Relaxed crystal structures

Ba4HfO6 (R-3c), relaxed in r2SCAN+rVV10:
{"group": "R-3c", "cell": {"a": 10.329, "c": 12.868}, "sites": [["Ba", "6a", 0, 0, 0.25], ["Ba", "18e", 0.3609, 0, 0.25], ["Hf", "6b", 0, 0, 0], ["O", "36f", 0.0227, 0.1768, 0.4042]]}

Ba2SeO5 (I4mm), relaxed in r2SCAN+rVV10:
{"group": "I4mm", "cell": {"a": 5.952, "c": 7.593}, "sites": [["Ba", "4b", 0, 0.5, 0], ["Se", "2a", 0, 0, 0.2268], ["O", "2a", 0, 0, 0.0065], ["O", "8c", 0.2056, 0.2056, 0.2754]]}

Ba2SeO5 (P21/c), relaxed in r2SCAN+rVV10:
{"group": "P2_1/c", "cell": {"a": 10.269, "b": 7.822, "c": 7.706, "beta": 108.29}, "sites": [["Ba", "4e", 0.1355, 0.1332, 0.429], ["Ba", "4e", 0.5179, 0.6203, 0.2219], ["Se", "4e", 0.1915, 0.5884, 0.4514], ["O", "4e", 0.1904, 0.465, 0.6249], ["O", "4e", 0.1294, 0.47, 0.2663], ["O", "4e", 0.3523, 0.6408, 0.4796], ["O", "4e", 0.0946, 0.7581, 0.4353], ["O", "4e", 0.3812, 0.3619, 0.0404]]}

Ba2SeO5 (P21/c), relaxed in PBEsol:
{"group": "P2_1/c", "cell": {"a": 10.336, "b": 7.828, "c": 7.709, "beta": 108.98}, "sites": [["Ba", "4e", 0.1391, 0.1289, 0.4306], ["Ba", "4e", 0.5188, 0.6258, 0.2177], ["Se", "4e", 0.1929, 0.5828, 0.4523], ["O", "4e", 0.1941, 0.4556, 0.6261], ["O", "4e", 0.1266, 0.4652, 0.2644], ["O", "4e", 0.3543, 0.6332, 0.4805], ["O", "4e", 0.0976, 0.7542, 0.44], ["O", "4e", 0.3827, 0.3666, 0.0425]]}

CaHf15O31 (P1), relaxed in r2SCAN+rVV10:
{"group": "P1", "cell": {"a": 6.771, "b": 7.927, "c": 10.343, "alpha": 90.13, "beta": 90.22, "gamma": 91.88}, "sites": [["Ca", "1a", 0.0006, -0.0003, -0.0005], ["Hf", "1a", 0.0015, 0.9947, 0.5097], ["Hf", "1a", 0.0157, 0.4263, 0.4691], ["Hf", "1a", 0.0158, 0.4288, 0.9716], ["Hf", "1a", 0.2484, 0.7469, 0.7217], ["Hf", "1a", 0.2598, 0.1771, 0.2572], ["Hf", "1a", 0.267, 0.1768, 0.7628], ["Hf", "1a", 0.2719, 0.7413, 0.227], ["Hf", "1a", 0.4933, 0.4908, 0.5172], ["Hf", "1a", 0.4995, 0.4957, 0.0078], ["Hf", "1a", 0.5156, 0.9243, 0.9697], ["Hf", "1a", 0.5172, 0.9325, 0.4718], ["Hf", "1a", 0.7477, 0.2388, 0.2168], ["Hf", "1a", 0.748, 0.6581, 0.2707], ["Hf", "1a", 0.7545, 0.2458, 0.7205], ["Hf", "1a", 0.7652, 0.676, 0.7618], ["O", "1a", 0.0393, 0.6136, 0.3153], ["O", "1a", 0.0427, 0.2436, 0.1238], ["O", "1a", 0.0486, 0.2275, 0.6126], ["O", "1a", 0.0495, 0.5983, 0.8215], ["O", "1a", 0.2075, 0.589, 0.0736], ["O", "1a", 0.2123, 0.5741, 0.5714], ["O", "1a", 0.2175, 0.9408, 0.3675], ["O", "1a", 0.2419, 0.9471, 0.8589], ["O", "1a", 0.2822, 0.9591, 0.1218], ["O", "1a", 0.2944, 0.9786, 0.6078], ["O", "1a", 0.2946, 0.3575, 0.4006], ["O", "1a", 0.3001, 0.3488, 0.9105], ["O", "1a", 0.4599, 0.6863, 0.8626], ["O", "1a", 0.4634, 0.3235, 0.1555], ["O", "1a", 0.4646, 0.321, 0.6577], ["O", "1a", 0.4738, 0.6923, 0.368], ["O", "1a", 0.5428, 0.7249, 0.6199], ["O", "1a", 0.543, 0.1075, 0.3322], ["O", "1a", 0.5475, 0.721, 0.1261], ["O", "1a", 0.561, 0.1064, 0.8319], ["O", "1a", 0.703, 0.0539, 0.0926], ["O", "1a", 0.7169, 0.4438, 0.3729], ["O", "1a", 0.7176, 0.0697, 0.5767], ["O", "1a", 0.721, 0.4455, 0.8708], ["O", "1a", 0.7805, 0.8286, 0.9124], ["O", "1a", 0.7907, 0.4802, 0.1136], ["O", "1a", 0.7935, 0.4732, 0.6107], ["O", "1a", 0.8002, 0.8564, 0.3927], ["O", "1a", 0.9628, 0.8245, 0.6554], ["O", "1a", 0.9683, 0.1945, 0.362], ["O", "1a", 0.9791, 0.2092, 0.8521]]}
